Relaxed structures from a DFT study of these cases:
- an O vacancy near the interface of amorphous HfO2 on amorphous InGaZnO4
- an O vacancy with added H near the interface of amorphous HfO2 on amorphous InGaZnO4

They can include metastable forms and reference structures, such as a clean host or a free molecule. Learned potentials proposed many of the starting structures, and made any amorphous part.

A periodic cell (Ga20HHf40In20O159Zn20, charge +3), relaxed in r2SCAN:
260
Lattice="11 0 0 0 11 0 0 0 26.3517" pbc="T T T"
O 7.88 1.039 0.036
O 6.07 8.399 0.117
In 1.738 9.315 0.259
O 5.206 0.072 0.449
O 4.413 5.691 0.452
Ga 0.881 4.354 0.716
O 3.457 8.268 0.677
In 9.512 2.177 0.885
O 10.381 5.597 0.879
Zn 5.259 2.013 0.985
O 0.227 7.965 1.143
O 7.642 9.789 1.544
Zn 6.995 7.509 1.605
O 7.198 5.441 1.69
In 4.86 9.577 1.833
In 1.899 1.059 1.907
In 9.71 9.568 1.876
O 0.757 10.305 1.861
O 0.804 2.873 1.992
O 1.855 5.393 1.985
Zn 7.284 0.597 2.092
O 3.687 2.17 2.182
Ga 9.013 5.524 2.231
In 3.655 6.607 2.198
O 6.653 2.426 2.33
O 8.801 7.468 2.314
Ga 0.68 6.795 2.511
O 9.267 0.877 2.65
O 9.248 3.676 2.618
O 5.368 7.754 2.783
O 3.223 10.477 2.818
Zn 2.946 3.786 2.87
Zn 6.193 4.203 2.853
O 2.021 7.842 3.17
O 5.86 10.867 3.418
O 4.528 4.886 3.461
Ga 1.65 9.643 3.569
Zn 4.257 0.973 3.7
O 10.47 5.945 3.651
Zn 8.192 2.464 3.835
In 0.116 3.86 3.776
O 10.349 9.297 3.946
O 1.235 0.652 4.081
O 7.659 5.987 4.529
In 9.132 7.61 4.528
In 10.209 0.385 4.589
O 2.005 4.002 4.584
In 5.811 7.151 4.726
Ga 6.845 10.363 4.859
O 6.811 3.24 5.024
O 3.723 6.808 4.997
O 7.288 8.632 5.017
O 8.195 0.641 5.246
O 10.151 2.66 5.155
O 3.772 1.788 5.389
O 2.15 9.506 5.422
In 3.683 4.767 5.517
Ga 7.276 4.789 5.866
Zn 5.495 2.132 6.03
In 2.058 0.646 6.051
Ga 3.045 8.06 6.101
O 6.002 0.089 6.356
O 5.641 5.528 6.378
O 9.916 7.546 6.496
O 0.003 10.767 6.496
Zn 0.387 8.839 6.729
O 4.77 8.511 6.759
Ga 10.606 3.094 6.884
Ga 7.777 0.955 7.087
O 8.376 4.885 7.343
O 0.098 4.799 7.364
O 1.827 7.523 7.351
O 1.009 1.974 7.52
Ga 4.894 10.175 7.517
O 3.232 4.408 7.584
Ga 9.767 6.111 7.585
O 6.49 2.232 7.715
Zn 5.679 7.024 7.666
O 9.23 2.164 7.763
O 3.189 10.87 7.762
Zn 1.737 5.716 7.953
O 8.526 10.621 8.115
In 10.463 0.446 8.441
Zn 2.304 2.77 8.61
O 7.286 7.256 8.694
O 0.611 9.578 8.839
In 7.809 3.487 8.868
Ga 4.428 4.592 9.1
O 5.817 10.424 9.077
O 4.577 6.475 9.176
O 10.312 6.65 9.348
In 7.63 9.19 9.255
Ga 2.376 10.102 9.25
Zn 5.55 1.425 9.412
O 4.01 2.78 9.519
O 6.177 4.517 9.936
O 2.314 5.697 9.895
O 3.672 8.993 9.946
Ga 10.953 8.308 10.019
O 7.209 2.038 10.314
O 9.244 3.978 10.296
O 1.996 0.417 10.426
O 10.051 0.922 10.485
O 1.369 2.984 10.479
In 6.342 6.618 10.54
Ga 3.223 7.256 10.454
O 9.319 8.948 10.579
Ga 9.66 5.679 10.795
Ga 4.979 9.899 11.041
O 1.438 8.015 11.112
O 6.519 8.764 11.079
O 4.949 0.749 11.213
Ga 1.774 4.614 11.232
In 3.215 1.868 11.424
In 10.513 2.809 11.444
In 8.181 0.694 11.485
Zn 0.592 0.149 11.655
O 8.18 6.293 11.688
Zn 6.528 3.227 11.76
O 4.524 6.763 11.799
O 0.059 5.054 11.875
O 3.303 3.993 12.057
In 8.733 8.389 12.535
O 10.945 9.729 12.692
O 4.379 9.515 12.783
Ga 4.207 5.325 12.895
O 7.434 1.996 13.012
Ga 1.042 8.256 12.963
O 8.057 10.4 13.035
O 10.653 1.496 13.06
O 5.922 4.526 13.055
O 2.486 0.998 13.214
O 10.48 7.241 13.275
O 2.206 6.567 13.366
Zn 7.398 5.78 13.536
Zn 5.68 8.429 13.533
O 1.067 3.728 13.704
O 7.327 7.647 13.866
Hf 0.531 5.58 13.998
Zn 9.97 10.735 13.962
Zn 3.276 10.362 14.05
Hf 1.262 1.944 14.497
O 1.877 8.786 14.615
Hf 7.181 0.901 14.687
O 4.177 5.478 14.771
O 5.419 2.198 15.156
O 9.817 5.561 15.163
H 9.318 6.39 15.155
O 7.433 4.823 15.272
Hf 3.036 7.185 15.278
O 4.779 8.181 15.333
Hf 5.593 4.159 15.386
O 0.423 0.181 15.451
O 8.71 10.754 15.459
O 8.222 2.227 15.796
O 1.476 5.873 15.842
O 5.838 10.761 15.75
O 2.675 2.517 15.885
O 10.874 2.646 15.981
O 3.09 10.726 15.953
Hf 9.068 4.005 16.318
Hf 9.802 0.999 16.591
Hf 4.346 1.179 16.593
Hf 1.29 9.748 16.69
Hf 5.869 8.988 16.838
O 7.534 7.956 16.954
O 2.453 7.936 17.127
O 10.736 8.124 17.084
O 5.47 4.36 17.336
Hf 1.646 3.325 17.504
O 10.85 4.505 17.512
Hf 0.814 6.53 17.721
O 8.246 4.694 17.922
O 10.448 10.554 17.871
O 5.755 1.475 18.027
O 5.074 7.418 17.966
Hf 9.029 8.722 18.188
O 9.297 2.085 18.257
O 3.376 2.277 18.276
Hf 6.687 6.121 18.299
O 2.188 10.344 18.319
O 5.043 9.95 18.497
O 7.934 10.406 18.531
O 2.133 5.068 18.606
O 0.906 2.085 18.789
Hf 3.526 8.529 19.059
Hf 5.143 3.213 19.159
Hf 9.909 3.872 19.34
O 8.092 7.188 19.273
O 10.608 6.03 19.392
O 1.624 7.644 19.546
Hf 9.624 0.522 19.645
Hf 2.492 0.853 19.74
Hf 6.266 0.277 19.756
O 5.782 5.271 19.788
O 9.996 8.778 19.992
O 6.772 2.475 20.14
O 4.492 1.258 20.368
O 8.608 4.779 20.508
Hf 1.441 5.712 20.512
O 0.426 0.165 20.621
O 2.921 9.911 20.598
O 4.212 7.591 20.673
O 9.638 2.273 20.76
O 4.093 3.817 20.805
O 0.428 4.032 20.801
O 8.103 0.172 20.909
Hf 9.278 6.691 20.969
Hf 0.706 9.128 21.116
O 2.218 1.974 21.438
O 5.964 9.93 21.426
Hf 7.54 3.497 21.716
Hf 4.686 5.697 21.667
O 0.218 6.995 21.774
Hf 0.329 2.216 21.933
O 7.912 7.838 21.878
O 2.583 5.935 22.087
Hf 4.107 2.322 22.345
O 6.547 5.17 22.308
Hf 4.152 9.207 22.28
Hf 7.85 9.781 22.404
O 2.073 8.688 22.602
O 10.123 9.53 22.552
O 4.011 0.202 22.835
O 6.155 2.391 22.839
O 8.998 5.66 22.855
O 5.099 7.373 23.085
O 4.178 4.272 23.234
O 8.703 2.904 23.263
O 0.598 0.801 23.466
O 0.406 3.389 23.544
Hf 1.538 6.987 23.541
Hf 7.269 6.714 23.573
O 8.527 0.099 23.983
O 7.247 8.756 24.12
O 3.261 2.099 24.3
Hf 9.693 4.419 24.371
Hf 10.387 10.408 24.4
O 6.124 0.29 24.54
O 3.962 9.245 24.5
Hf 7.286 1.998 24.585
O 0.102 6.011 24.629
O 2.967 6.335 24.747
Hf 4.125 0.225 24.872
O 5.905 5.837 24.888
O 0.624 8.61 24.902
Hf 1.207 2.048 25.026
Hf 4.015 4.343 25.208
O 8.497 6.322 25.262
Hf 4.606 7.415 25.337
O 8.247 3.591 25.632
O 5.584 3.039 25.703
Hf 7.266 10.024 25.801
O 10.79 0.788 25.926
O 10.752 3.333 25.936
Hf 10.155 7.265 25.899
O 9.299 9.238 25.909
O 2.268 3.683 26.014
O 2.385 0.377 26.115
Zn 6.884 4.848 26.243

A periodic cell (Ga20HHf40In20O159Zn20, charge +3), relaxed in r2SCAN:
260
Lattice="11 0 0 0 11 0 0 0 26.3517" pbc="T T T"
O 7.969 1.015 0.049
O 6.142 8.362 0.121
In 1.795 9.261 0.303
O 4.458 5.667 0.449
O 5.255 0.038 0.457
Ga 0.915 4.301 0.723
O 3.53 8.231 0.671
O 10.376 5.52 0.781
In 9.601 2.111 0.944
Zn 5.279 1.986 1.003
O 0.28 7.885 1.117
O 7.702 9.778 1.528
Zn 7.012 7.456 1.635
O 7.228 5.404 1.677
In 4.902 9.552 1.849
In 1.924 1.008 1.938
In 9.749 9.5 1.877
O 0.784 10.25 1.876
O 0.795 2.808 1.985
O 1.875 5.351 1.98
Zn 7.32 0.586 2.08
O 3.699 2.13 2.19
Ga 9.051 5.488 2.188
In 3.7 6.567 2.212
O 6.671 2.413 2.344
O 8.839 7.434 2.282
Ga 0.732 6.766 2.525
O 9.272 3.648 2.624
O 9.29 0.857 2.692
O 5.399 7.734 2.808
O 3.246 10.43 2.838
Zn 3 3.744 2.908
Zn 6.239 4.201 2.925
O 2.067 7.828 3.137
O 5.892 10.852 3.402
O 4.538 4.88 3.477
O 10.493 5.912 3.612
Ga 1.667 9.608 3.608
Zn 4.274 0.928 3.717
In 0.136 3.827 3.778
Zn 8.199 2.448 3.857
O 10.364 9.268 3.944
O 1.252 0.618 4.096
O 7.636 6.006 4.49
In 9.132 7.585 4.508
In 10.219 0.361 4.612
O 2.02 3.981 4.582
In 5.785 7.204 4.801
Ga 6.863 10.364 4.856
O 6.804 3.278 5.009
O 3.682 6.828 5.003
O 7.313 8.64 5.013
O 10.205 2.659 5.194
O 8.195 0.655 5.257
O 3.773 1.748 5.382
O 2.098 9.458 5.462
In 3.652 4.81 5.551
Ga 7.274 4.837 5.853
Zn 5.484 2.14 6.018
In 2.042 0.661 6.087
Ga 2.999 8.022 6.177
O 5.994 0.05 6.351
O 5.648 5.59 6.375
O 9.947 7.552 6.452
O 10.98 10.793 6.522
O 4.755 8.466 6.783
Zn 0.383 8.86 6.765
Ga 10.655 3.121 6.919
Ga 7.756 0.922 7.099
O 8.428 4.927 7.279
O 0.108 4.805 7.506
O 1.799 7.515 7.455
Ga 4.869 10.15 7.506
O 1.005 1.978 7.604
O 3.233 4.521 7.579
Ga 9.812 6.152 7.578
O 6.482 2.206 7.68
O 9.233 2.18 7.749
O 3.159 10.818 7.729
Zn 5.558 6.967 7.795
Zn 1.746 5.706 8.187
O 8.487 10.632 8.185
In 10.417 0.489 8.488
In 7.844 3.498 8.762
O 7.165 7.272 8.795
O 0.549 9.672 8.885
Ga 4.401 4.533 9.037
Zn 2.098 2.467 9.053
O 5.746 10.426 9.089
O 4.465 6.426 9.339
O 10.182 6.823 9.338
In 7.535 9.193 9.328
Ga 2.338 10.122 9.255
Zn 5.561 1.456 9.406
O 3.962 2.767 9.543
O 6.192 4.5 9.606
O 3.596 8.991 9.947
Ga 10.807 8.474 10.098
O 7.292 1.99 10.233
O 2.155 5.701 10.165
O 2.103 0.624 10.278
O 8.982 4.094 10.445
O 10.13 1.091 10.559
In 6.263 6.525 10.627
Ga 3.075 7.282 10.558
O 9.203 9.205 10.688
O 1.326 3.062 10.807
Ga 9.544 5.82 10.759
Ga 4.893 9.959 11.021
O 1.306 8.135 11.119
O 5.056 0.796 11.242
O 6.412 8.805 11.19
In 8.249 0.693 11.463
In 3.392 1.957 11.531
Zn 6.801 3.358 11.549
In 10.378 2.994 11.585
Zn 0.788 0.443 11.688
Ga 1.75 4.678 11.661
O 8.184 6.599 11.672
O 10.85 5.195 11.906
O 4.349 6.913 11.963
O 3.45 3.996 12.16
O 6.179 5.005 12.29
In 8.461 8.519 12.641
O 0.089 10.002 12.646
O 4.115 9.621 12.685
Ga 4.451 5.309 12.874
O 7.449 2.154 13.021
Ga 0.91 8.383 12.965
O 8.072 10.558 13.124
O 2.418 1.097 13.175
Zn 5.318 8.273 13.241
O 10.642 1.777 13.258
O 1.861 6.639 13.328
O 10.275 7.533 13.391
O 1.116 3.996 13.592
Zn 7.48 5.9 13.585
H 6.936 3.567 14.037
Hf 0.038 5.712 13.983
O 7.006 7.739 13.993
Zn 3.131 10.42 14.048
Zn 10.133 10.895 13.986
Hf 1.387 2.247 14.487
O 9.162 5.234 14.537
Hf 7.33 0.97 14.695
O 6.724 4.274 14.689
O 4.104 5.429 14.699
O 1.727 8.837 14.668
Hf 2.756 7.082 15.141
O 4.472 8.09 15.091
O 0.562 0.371 15.421
O 5.601 2.021 15.471
O 8.902 10.974 15.51
O 3.049 2.938 15.598
O 6.082 10.55 15.571
O 8.468 2.411 15.77
Hf 4.914 3.902 15.796
O 1.058 5.925 15.772
O 3.073 10.787 15.934
Hf 8.454 4.33 16.156
O 0.522 2.75 16.32
Hf 5.823 8.715 16.386
Hf 10.041 1.278 16.607
Hf 1.262 9.818 16.632
Hf 4.702 0.645 16.798
O 7.515 7.915 17.01
O 6.764 4.873 17.104
O 2.333 7.829 17.07
O 10.645 8.221 17.095
O 9.92 4.757 17.405
Hf 2.178 3.205 17.541
O 4.255 4.007 17.646
Hf 0.653 6.587 17.655
O 4.992 7.349 17.81
O 10.514 10.69 17.792
O 4.93 9.868 17.884
O 5.96 1.427 18.203
O 3.392 1.673 18.163
Hf 8.982 8.81 18.178
O 9.408 2.042 18.366
Hf 6.585 6.346 18.44
O 2.142 10.18 18.36
O 1.815 4.991 18.489
O 7.983 10.48 18.694
Hf 3.507 8.507 18.914
O 1.059 2.306 18.973
Hf 5.194 3.114 19.299
Hf 10.292 3.72 19.261
O 8.201 7.204 19.306
O 10.684 6.021 19.405
O 1.649 7.666 19.554
Hf 9.774 0.442 19.687
Hf 2.574 0.724 19.805
O 5.776 5.145 19.752
O 10.02 9.065 19.917
Hf 6.542 0.403 19.964
O 8.688 4.585 20.177
O 6.923 2.471 20.256
O 4.628 1.306 20.433
Hf 1.515 5.749 20.483
O 4.316 7.49 20.515
O 3.293 9.896 20.485
O 0.614 0.113 20.642
O 9.831 2.233 20.798
O 4.024 3.784 20.805
O 0.512 4.103 20.939
Hf 9.327 6.416 20.925
O 8.287 0.221 21.082
Hf 0.679 9.066 21.112
O 6.146 9.861 21.393
O 2.349 1.885 21.508
Hf 4.731 5.657 21.625
O 0.225 6.975 21.746
Hf 7.811 3.507 21.767
O 8.149 7.708 21.927
Hf 0.476 2.22 21.985
O 2.652 5.956 22.07
O 6.625 5.147 22.207
Hf 4.293 9.166 22.215
Hf 4.211 2.295 22.39
Hf 8.023 9.672 22.426
O 2.18 8.678 22.487
O 10.219 9.477 22.576
O 9.033 5.27 22.672
O 4.157 0.147 22.826
O 6.306 2.429 22.858
O 5.186 7.312 22.998
O 4.253 4.245 23.235
O 8.894 2.734 23.327
O 0.669 0.761 23.5
Hf 7.295 6.637 23.526
Hf 1.634 6.999 23.521
O 0.565 3.356 23.608
O 8.597 10.976 24.036
O 7.256 8.692 24.088
O 3.354 2.036 24.326
Hf 9.787 4.344 24.402
Hf 10.482 10.37 24.445
O 0.18 5.983 24.542
O 4.046 9.175 24.46
O 6.195 0.277 24.567
Hf 7.388 1.96 24.588
O 3.036 6.319 24.732
Hf 4.2 0.15 24.876
O 5.965 5.81 24.885
O 0.723 8.581 24.893
Hf 1.295 1.98 25.062
O 8.629 6.271 25.061
Hf 4.05 4.322 25.212
Hf 4.681 7.389 25.348
O 8.269 3.598 25.595
O 5.62 3.044 25.744
Hf 10.232 7.213 25.842
Hf 7.341 9.983 25.791
O 10.796 3.237 25.944
O 9.361 9.155 25.896
O 10.875 0.705 25.97
O 2.317 3.644 26.03
O 2.459 0.305 26.124
Zn 6.84 4.733 26.275

A periodic cell (Ga20HHf40In20O159Zn20, net moment 1 μB), relaxed in r2SCAN:
260
Lattice="11 0 0 0 11 0 0 0 26.3517" pbc="T T T"
O 7.869 1.044 0.043
O 6.051 8.396 0.097
In 1.722 9.317 0.23
O 4.366 5.709 0.428
O 5.174 0.086 0.453
Ga 0.87 4.342 0.719
O 3.436 8.269 0.665
In 9.522 2.174 0.89
O 10.374 5.599 0.884
Zn 5.236 2.027 0.992
O 0.22 7.964 1.115
O 7.621 9.787 1.528
Zn 6.981 7.513 1.599
O 7.182 5.44 1.686
In 4.841 9.575 1.819
O 0.747 10.302 1.839
In 1.883 1.051 1.912
In 9.697 9.579 1.858
O 0.75 2.848 1.98
O 1.841 5.37 1.99
Zn 7.27 0.606 2.069
O 3.662 2.164 2.191
Ga 8.993 5.527 2.242
In 3.641 6.602 2.207
O 6.637 2.437 2.327
O 8.797 7.477 2.288
Ga 0.659 6.782 2.477
O 9.264 0.859 2.631
O 9.229 3.675 2.639
O 5.357 7.76 2.781
O 3.204 10.454 2.827
Zn 2.966 3.781 2.915
Zn 6.193 4.217 2.9
O 1.996 7.834 3.137
O 5.849 10.873 3.394
O 4.514 4.908 3.463
O 10.46 5.948 3.641
Ga 1.62 9.624 3.581
Zn 4.232 0.947 3.712
Zn 8.16 2.46 3.841
In 0.113 3.862 3.789
O 10.35 9.309 3.923
O 1.234 0.629 4.084
O 7.663 6.012 4.487
In 9.131 7.626 4.515
In 10.204 0.395 4.595
O 2.003 4.008 4.596
In 5.785 7.199 4.751
Ga 6.844 10.396 4.839
O 6.777 3.286 5.004
O 3.674 6.824 4.99
O 7.296 8.667 4.984
O 8.18 0.696 5.214
O 10.202 2.649 5.187
O 3.746 1.753 5.388
O 2.087 9.456 5.446
In 3.661 4.803 5.578
Ga 7.281 4.833 5.845
In 2.033 0.645 6.082
Zn 5.444 2.18 6.051
Ga 3.016 8.035 6.156
O 5.996 0.111 6.331
O 5.66 5.61 6.329
O 9.938 7.558 6.467
O 10.985 10.777 6.504
O 4.775 8.499 6.734
Zn 0.401 8.841 6.765
Ga 10.633 3.096 6.93
Ga 7.769 0.995 7.077
O 8.375 4.917 7.325
O 0.112 4.808 7.383
O 1.839 7.498 7.452
Ga 4.909 10.171 7.487
O 1.002 1.959 7.614
O 3.273 4.499 7.626
Ga 9.789 6.126 7.568
O 6.472 2.257 7.7
Zn 5.626 6.998 7.715
O 3.183 10.803 7.73
O 9.208 2.186 7.758
Zn 1.75 5.663 8.097
O 8.507 10.626 8.075
In 10.427 0.452 8.46
O 7.271 7.271 8.681
In 7.763 3.534 8.863
O 0.628 9.614 8.874
Zn 2.146 2.378 9.047
O 5.795 10.423 9.06
Ga 4.245 4.582 9.272
O 4.568 6.499 9.256
O 10.363 6.696 9.303
In 7.623 9.2 9.254
Ga 2.414 10.069 9.257
Zn 5.569 1.415 9.436
O 3.985 2.702 9.579
O 6.11 4.493 10.03
O 3.663 8.969 10.028
O 2.473 5.469 10.136
Ga 10.957 8.344 10.053
O 9.261 4.011 10.234
O 2.126 0.524 10.322
O 7.257 2.027 10.282
O 10.111 0.97 10.506
In 6.378 6.603 10.548
Ga 3.218 7.199 10.54
O 9.325 9.006 10.598
Ga 9.707 5.709 10.741
O 1.4 2.935 10.821
O 1.434 7.92 11.106
O 6.54 8.767 11.091
Ga 4.989 9.86 11.101
O 5.101 0.696 11.293
In 8.196 0.594 11.422
In 10.418 2.883 11.539
Zn 0.723 0.287 11.635
In 3.407 1.836 11.568
O 8.23 6.354 11.584
Ga 1.84 4.535 11.674
Zn 6.689 3.244 11.765
O 0.019 5.116 11.897
O 4.583 6.761 11.901
O 3.562 3.909 12.164
In 8.625 8.363 12.532
O 0.166 9.81 12.651
O 4.336 9.447 12.804
Ga 4.529 5.237 12.901
O 7.578 1.957 12.962
Ga 1.036 8.222 12.985
O 10.734 1.537 13.1
O 8.174 10.386 13.072
O 2.546 0.942 13.245
O 6.223 4.505 13.175
O 10.399 7.324 13.345
O 2.02 6.562 13.427
Zn 5.565 8.209 13.494
O 1.223 3.841 13.566
Zn 7.873 5.683 13.679
H 9.283 4.658 13.836
O 7.247 7.502 13.798
Zn 10.093 10.729 13.925
Hf 0.262 5.594 14.091
Zn 3.28 10.28 14.127
Hf 1.339 2.041 14.438
Hf 7.312 0.959 14.688
O 4.266 5.47 14.735
O 1.857 8.765 14.692
O 5.557 2.233 15.144
Hf 2.985 7.079 15.278
O 4.706 8.152 15.32
Hf 5.69 4.208 15.411
O 0.574 0.258 15.473
O 8.859 10.864 15.462
O 7.396 5.134 15.631
O 8.354 2.359 15.736
O 5.953 10.781 15.73
O 2.787 2.516 15.838
O 1.638 5.589 15.828
O 10.177 5.865 15.819
O 0.009 2.768 15.894
O 3.231 10.682 16.024
Hf 9.132 4.198 16.288
Hf 4.436 1.2 16.549
Hf 9.947 1.115 16.577
Hf 1.282 9.706 16.687
Hf 5.81 8.998 16.783
O 7.483 8.001 16.933
O 2.363 7.817 17.122
O 10.753 8.195 17.082
O 5.42 4.325 17.353
Hf 0.558 6.36 17.419
Hf 1.729 3.321 17.458
O 10.854 4.3 17.667
O 10.461 10.564 17.812
O 5.053 7.39 17.933
O 5.813 1.463 18.024
O 8.284 4.598 18.009
Hf 9.016 8.731 18.129
Hf 6.703 6.105 18.19
O 9.306 1.963 18.303
O 3.441 2.284 18.256
O 2.211 10.247 18.332
O 2.08 5.13 18.535
O 5.049 9.924 18.496
O 7.922 10.376 18.539
O 0.996 1.947 18.632
Hf 3.505 8.489 19.018
Hf 5.192 3.204 19.147
O 8.104 7.171 19.212
Hf 9.826 3.748 19.347
O 10.569 6.113 19.311
Hf 9.656 0.386 19.643
Hf 6.284 0.242 19.734
Hf 2.526 0.821 19.682
O 5.82 5.293 19.738
O 1.639 7.764 19.686
O 9.96 8.951 19.958
O 6.815 2.491 20.153
O 4.53 1.258 20.357
Hf 1.37 5.759 20.363
O 0.504 0.155 20.605
O 8.629 4.754 20.567
O 2.971 9.916 20.603
O 0.418 4.016 20.723
O 4.235 7.588 20.658
O 9.689 2.168 20.767
O 4.144 3.817 20.786
O 8.084 0.159 20.904
Hf 9.243 6.674 20.927
Hf 0.769 9.112 21.045
O 2.249 1.984 21.37
O 5.962 9.913 21.426
Hf 4.651 5.713 21.606
Hf 7.487 3.529 21.74
O 0.145 7.016 21.742
Hf 0.368 2.215 21.887
O 7.888 7.822 21.852
O 2.526 5.92 21.981
Hf 4.101 2.321 22.317
O 6.498 5.196 22.297
Hf 4.164 9.213 22.254
Hf 7.88 9.772 22.386
O 2.066 8.676 22.597
O 10.06 9.547 22.554
O 4.01 0.212 22.829
O 6.13 2.399 22.866
O 8.953 5.662 22.872
O 5.075 7.38 23.086
O 4.134 4.28 23.208
O 8.675 2.908 23.254
O 0.605 0.799 23.448
O 0.382 3.386 23.518
Hf 1.514 6.953 23.456
Hf 7.24 6.723 23.567
O 8.504 0.112 23.994
O 7.246 8.758 24.108
O 3.241 2.108 24.281
Hf 9.676 4.416 24.351
Hf 10.381 10.409 24.371
O 3.946 9.258 24.503
O 6.107 0.294 24.552
Hf 7.285 1.989 24.583
O 0.079 6.014 24.603
O 2.941 6.334 24.692
Hf 4.109 0.234 24.863
O 5.88 5.83 24.882
O 0.598 8.619 24.878
Hf 1.188 2.054 25.008
Hf 3.996 4.343 25.179
O 8.469 6.339 25.273
Hf 4.569 7.413 25.322
O 8.23 3.594 25.621
O 5.559 3.047 25.706
Hf 7.257 10.021 25.787
O 10.771 0.802 25.906
O 10.737 3.343 25.921
Hf 10.142 7.268 25.878
O 9.288 9.247 25.899
O 2.252 3.684 26.003
O 2.367 0.388 26.103
Zn 6.867 4.848 26.24
